Relaxed surfaces of Co3GaGe2 (P6/mmm)

Miller indices refer to the conventional cell with roughly a = 5.0 Å, c = 3.8 Å. A slab's termination, or an adsorbate's site, needn't be the most stable one. Unless it was free, the lattice is the bulk crystal's, which may come from another functional.

A (0001) slab (12 Co, 4 Ga and 8 Ge atoms, net moment 2 μB), relaxed in RPBE with the first 12 atoms held:
24
Lattice="5.0669 0 0 -2.5331 4.3882 0 0 0 27.5584" pbc="T T F"
Ga 0 0 5.414
Co 2.533 0 5.754
Co -1.267 2.194 5.754
Co 1.267 2.194 5.754
Ge 2.533 1.463 7.706
Ge 0 2.925 7.706
Ga 0 0 9.628
Co 2.533 0 9.628
Co -1.267 2.194 9.628
Co 1.267 2.194 9.628
Ge 2.533 1.463 11.562
Ge 0 2.925 11.562
Ga 0 0 13.485
Co 2.533 0 13.482
Co -1.267 2.194 13.482
Co 1.267 2.194 13.482
Ge 2.534 1.463 15.41
Ge 0 2.926 15.41
Co 2.533 0 17.35
Co -1.267 2.194 17.35
Co 1.267 2.194 17.35
Ga 0 0 17.418
Ge 2.534 1.463 19.307
Ge 0 2.925 19.307

A (0001) slab (12 Co, 4 Ga and 8 Ge atoms, net moment 2.5 μB), relaxed in RPBE with the first 12 atoms held:
24
Lattice="5.0669 0 0 -2.5331 4.3882 0 0 0 27.5584" pbc="T T F"
Ge 2.533 1.463 5.736
Ge 0 2.925 5.736
Ga 0 0 7.623
Co 2.533 0 7.692
Co -1.267 2.194 7.692
Co 1.267 2.194 7.692
Ge 2.533 1.463 9.628
Ge 0 2.925 9.628
Ga 0 0 11.562
Co 2.533 0 11.562
Co -1.267 2.194 11.562
Co 1.267 2.194 11.562
Ge 2.533 1.463 13.485
Ge 0 2.925 13.485
Co 2.533 0 15.439
Co -1.267 2.194 15.439
Co 1.267 2.194 15.439
Ga 0 0 15.453
Ge 2.533 1.463 17.36
Ge 0 2.925 17.36
Co 2.533 0 19.311
Co -1.267 2.194 19.311
Co 1.267 2.194 19.311
Ga 0 0 19.65

A (0001) slab with H added as an adsorbate (36 Co, 12 Ga, 24 Ge and 1 H atoms, net moment 6.4 μB), relaxed in RPBE with the first 36 atoms held:
73
Lattice="-7.6 4.3882 0 -0.0006 -8.7764 0 0 0 27.5584" pbc="T T F"
Ge 0 -5.851 5.736
Ge -5.067 -2.925 5.736
Ge 0 -2.925 5.736
Ge -2.534 -1.463 5.736
Ge -2.533 1.463 5.736
Ge -5.067 2.925 5.736
Ga -2.534 -4.388 7.623
Ga -5.067 0 7.623
Ga 0 0 7.623
Co -1.267 -6.582 7.692
Co -5.067 -4.388 7.692
Co 0 -4.388 7.692
Co -6.334 -2.194 7.692
Co -3.8 -2.194 7.692
Co -1.267 -2.194 7.692
Co -2.533 0 7.692
Co -6.333 2.194 7.692
Co -3.8 2.194 7.692
Ge 0 -5.851 9.628
Ge -5.067 -2.925 9.628
Ge 0 -2.925 9.628
Ge -2.534 -1.463 9.628
Ge -2.533 1.463 9.628
Ge -5.067 2.925 9.628
Co -1.267 -6.582 11.562
Co -5.067 -4.388 11.562
Ga -2.534 -4.388 11.562
Co 0 -4.388 11.562
Co -6.334 -2.194 11.562
Co -3.8 -2.194 11.562
Co -1.267 -2.194 11.562
Ga -5.067 0 11.562
Co -2.533 0 11.562
Ga 0 0 11.562
Co -6.333 2.194 11.562
Co -3.8 2.194 11.562
Ge -0.001 -5.851 13.484
Ge -5.067 -2.925 13.482
Ge 0 -2.925 13.489
Ge -2.533 -1.463 13.484
Ge -2.533 1.463 13.489
Ge -5.067 2.925 13.484
Co -3.802 -6.578 15.441
Co -1.263 -6.583 15.441
Co -5.067 -4.386 15.434
Co -6.332 -2.195 15.434
Co -3.802 -2.195 15.434
Co -1.271 -2.195 15.441
Co -7.597 -0.003 15.441
Co -2.537 -0.003 15.441
Co -6.332 2.199 15.441
Ga -2.532 -4.389 15.451
Ga -5.067 0.002 15.451
Ga -0.001 -0.001 15.451
Ge -5.067 -5.833 17.366
Ge -5.067 -2.925 17.362
Ge 0 -2.925 17.355
Ge -7.585 -1.472 17.366
Ge -2.549 -1.472 17.366
Ge -2.533 1.463 17.355
Co -1.272 -6.581 19.295
Co -5.067 -4.4 19.317
Co -0.004 -4.385 19.295
Co -6.344 -2.188 19.317
Co -3.79 -2.188 19.317
Co -1.262 -2.193 19.295
Co -2.53 0.003 19.295
Co -6.334 2.189 19.295
Co -3.799 2.189 19.295
Ga -2.532 -4.389 19.608
Ga -5.067 0.002 19.608
Ga -0.002 -0.001 19.608
H -5.067 -2.925 20.248

A (0001) slab with CO added as an adsorbate (1 C, 36 Co, 12 Ga, 24 Ge and 1 O atoms, net moment 5.1 μB), relaxed in RPBE with the first 36 atoms held:
74
Lattice="-7.6 4.3882 0 -0.0006 -8.7764 0 0 0 27.5584" pbc="T T F"
Ge 0 -5.851 5.736
Ge -5.067 -2.925 5.736
Ge 0 -2.925 5.736
Ge -2.533 -1.463 5.736
Ge -2.533 1.463 5.736
Ge -5.067 2.925 5.736
Ga -2.534 -4.388 7.623
Ga -5.067 0 7.623
Ga 0 0 7.623
Co -1.267 -6.582 7.692
Co -5.067 -4.388 7.692
Co 0 -4.388 7.692
Co -6.334 -2.194 7.692
Co -3.8 -2.194 7.692
Co -1.267 -2.194 7.692
Co -2.533 0 7.692
Co -6.333 2.194 7.692
Co -3.8 2.194 7.692
Ge 0 -5.851 9.628
Ge -5.067 -2.925 9.628
Ge 0 -2.925 9.628
Ge -2.533 -1.463 9.628
Ge -2.533 1.463 9.628
Ge -5.067 2.925 9.628
Co -1.267 -6.582 11.562
Co -5.067 -4.388 11.562
Ga -2.534 -4.388 11.562
Co 0 -4.388 11.562
Co -6.334 -2.194 11.562
Co -3.8 -2.194 11.562
Co -1.267 -2.194 11.562
Ga -5.067 0 11.562
Co -2.533 0 11.562
Ga 0 0 11.562
Co -6.333 2.194 11.562
Co -3.8 2.194 11.562
Ge 0 -5.843 13.485
Ge -5.067 -2.926 13.485
Ge 0 -2.926 13.487
Ge -2.527 -1.467 13.485
Ge -2.533 1.463 13.485
Ge -5.074 2.921 13.485
Co -1.266 -6.578 15.433
Co -5.071 -4.392 15.433
Co -6.335 -2.189 15.433
Co -3.795 -2.196 15.433
Co -2.53 -0.004 15.433
Co -3.805 2.193 15.434
Ga -0.001 -8.774 15.451
Ga -2.536 -4.39 15.451
Co 0 -4.382 15.45
Co -1.261 -2.197 15.45
Ga -5.065 -0.001 15.451
Co -6.339 2.191 15.45
Ge -5.067 -2.926 17.346
Ge -2.533 1.463 17.346
Ge -0.001 -5.835 17.363
Ge 0 -2.926 17.403
Ge -2.52 -1.471 17.363
Ge -5.08 2.918 17.363
Co -3.8 -6.581 19.273
Co -1.267 -6.583 19.273
Co -5.066 -4.388 19.273
Co -6.334 -2.195 19.273
Co -3.801 -2.193 19.273
Co -2.535 0 19.273
Co 0 -4.398 19.365
Co -1.276 -2.189 19.364
Co -6.324 2.2 19.364
Ga -0.001 -8.759 19.568
Ga -2.549 -4.397 19.567
Ga -5.052 -0.008 19.567
C 0 -2.926 20.674
O 0 -2.925 21.873

A (0001) slab (12 Co, 4 Ga and 8 Ge atoms, net moment 3.4 μB), relaxed in r2SCAN with the first 12 atoms held:
24
Lattice="4.9063 0 0 -2.4532 4.356 0 0 0 27.503" pbc="T T F"
Ge 2.453 1.434 10.862
Ge 0 2.922 10.862
Ga 0 0 12.788
Co 2.453 0 12.788
Co -1.227 2.178 12.788
Co 1.227 2.178 12.788
Ge 2.453 1.434 14.715
Ge 0 2.922 14.715
Ga 0 0 16.641
Co 2.453 0 16.641
Co -1.227 2.178 16.641
Co 1.227 2.178 16.641
Ge 2.453 1.447 6.997
Ge 0 2.909 6.997
Ga 0 0 8.871
Co 2.453 0 8.94
Co -1.227 2.178 8.952
Co 1.227 2.178 8.952
Ge 2.453 1.427 18.55
Ge 0 2.929 18.55
Co 2.453 0 20.535
Co -1.227 2.178 20.501
Co 1.227 2.178 20.501
Ga 0 0 20.866

A (0001) slab (12 Co, 4 Ga and 8 Ge atoms), relaxed in r2SCAN:
24
Lattice="4.9063 0 0 -2.4532 4.356 0 0 0 29.4291" pbc="T T F"
Ge 0 3.081 7.092
Ga 2.453 4.266 8.673
Co 1.219 2.077 8.915
Co 3.687 2.077 8.915
Co 0 4.341 8.986
Ge 0 2.928 10.842
Ge 2.453 1.425 10.9
Ga 0 0.003 12.767
Co -1.219 2.186 12.78
Co 1.219 2.186 12.78
Co 0 4.352 12.788
Ge 2.453 1.436 14.7
Ge 0 2.921 14.729
Co 2.453 0.004 16.641
Co 1.234 2.17 16.649
Co 3.672 2.17 16.649
Ga 2.453 4.353 16.662
Ge 0 2.931 18.529
Ge 2.453 1.428 18.587
Co 2.453 0.015 20.443
Co -1.234 2.279 20.514
Co 1.234 2.279 20.514
Ga 0 0.09 20.756
Ge 2.453 1.275 22.337

A (10-10) slab (18 Co, 6 Ga and 12 Ge atoms), relaxed in r2SCAN with the first 12 atoms held:
36
Lattice="4.9993 0 0 0 7.7046 0 0 0 25.4111" pbc="T T F"
Co 0.092 0 11.285
Ga 2.592 0 11.285
Co 0.092 3.852 11.285
Ga 2.592 3.852 11.285
Ge 0.139 1.926 12.719
Ge 0.139 5.778 12.719
Co 1.388 0 13.423
Co 3.888 0 13.423
Co 1.388 3.852 13.423
Co 3.888 3.852 13.423
Ge 2.637 1.926 14.126
Ge 2.637 5.778 14.126
Co 2.493 0 7.024
Ga 4.991 0 7.03
Co 2.493 3.852 7.024
Ga 4.991 3.852 7.03
Ge 2.587 1.926 8.311
Ge 2.587 5.778 8.311
Co 1.309 0 9.142
Co 1.309 3.852 9.142
Co 3.795 0 9.164
Co 3.795 3.852 9.164
Ge 0.053 1.926 9.817
Ge 0.053 5.778 9.817
Ga 0.203 0 15.515
Ga 0.203 3.852 15.515
Co 2.682 0 15.586
Co 2.682 3.852 15.586
Ge 2.79 1.926 17.057
Ge 2.79 5.778 17.057
Co 4.088 0 17.615
Co 4.088 3.852 17.615
Co 1.523 0 17.738
Co 1.523 3.852 17.738
Ge 0.261 1.926 18.182
Ge 0.261 5.778 18.182

A (20-21) slab (18 Co, 6 Ga and 12 Ge atoms), relaxed in r2SCAN:
36
Lattice="4.9993 0 0 2.4076 8.8111 0 0 0 24.0041" pbc="T T F"
Ge 2.37 5.743 6.96
Ga 4.993 3.397 7.316
Co 2.505 3.454 7.313
Co 3.794 7.739 7.414
Ge 2.583 1.052 7.501
Co 6.174 7.757 7.469
Ge 5.065 0.396 8.831
Co 1.324 2.373 9.151
Co 3.797 2.379 9.182
Co 2.494 6.776 9.211
Ga 4.995 6.639 9.275
Ge 2.556 4.411 9.513
Ge 5.059 3.679 10.74
Ga 2.593 1.304 11.01
Co 5.095 1.314 11.038
Co 3.786 5.684 11.118
Co 6.307 5.68 11.126
Ge 2.546 7.728 11.386
Ge 5.045 7.041 12.619
Co 1.398 0.273 12.887
Co 3.877 0.278 12.879
Co 5.089 4.643 12.967
Ga 2.591 4.653 12.994
Ge 5.125 2.278 13.264
Ge 2.628 1.546 14.492
Ga 2.597 8.129 14.729
Co 1.387 3.578 14.823
Co 5.098 7.992 14.794
Co 3.861 3.584 14.853
Ge 5.118 5.561 15.173
Ge 2.601 4.905 16.504
Co 6.416 7.012 16.536
Co 3.797 7.029 16.59
Co 2.679 2.503 16.692
Ga 5.19 2.561 16.689
Ge 2.811 0.214 17.044

A (11-21) slab (30 Co, 10 Ga and 20 Ge atoms), relaxed in r2SCAN with the first 24 atoms held:
60
Lattice="8.712 0 0 0 9.1341 0 0 0 23.3315" pbc="T T F"
Co 0 1.932 10.114
Ga 4.356 1.932 10.114
Ga 0 6.499 10.114
Co 4.356 6.499 10.114
Co 2.178 1.273 11.148
Co 6.534 1.273 11.148
Ge 1.434 3.556 11.148
Ge 7.278 3.556 11.148
Co 2.178 5.84 11.148
Co 6.534 5.84 11.148
Ge 2.922 8.123 11.148
Ge 5.79 8.123 11.148
Ga 0 0.614 12.183
Co 4.356 0.614 12.183
Co 0 5.181 12.183
Ga 4.356 5.181 12.183
Ge 2.922 2.239 13.218
Ge 5.79 2.239 13.218
Co 2.178 4.522 13.218
Co 6.534 4.522 13.218
Ge 1.434 6.806 13.218
Ge 7.278 6.806 13.218
Co 2.178 9.089 13.218
Co 6.534 9.089 13.218
Ge 2.947 1.52 6.977
Ge 5.765 1.52 6.977
Ge 1.409 6.087 6.977
Ge 7.303 6.087 6.977
Co 2.157 3.841 7.058
Co 6.555 3.841 7.058
Co 2.199 8.408 7.058
Co 6.513 8.408 7.058
Co 4.356 3.104 8.018
Ga 0 3.177 7.981
Co 0 7.671 8.018
Ga 4.356 7.744 7.981
Ge 1.372 0.314 9.063
Ge 7.34 0.314 9.063
Co 2.165 2.599 9.071
Co 6.547 2.599 9.071
Ge 2.984 4.881 9.063
Ge 5.728 4.881 9.063
Co 2.191 7.166 9.071
Co 6.521 7.166 9.071
Ga 0 3.834 14.206
Ga 4.356 8.401 14.206
Co 4.356 3.9 14.258
Co 0 8.467 14.258
Co 0 1.539 14.932
Co 4.356 6.106 14.932
Co 2.066 2.767 15.246
Co 6.646 2.767 15.246
Co 2.29 7.334 15.246
Co 6.422 7.334 15.246
Ge 1.963 0.435 15.714
Ge 6.749 0.435 15.714
Ge 2.393 5.002 15.714
Ge 6.319 5.002 15.714
Ga 4.356 2.292 16.028
Ga 0 6.859 16.028
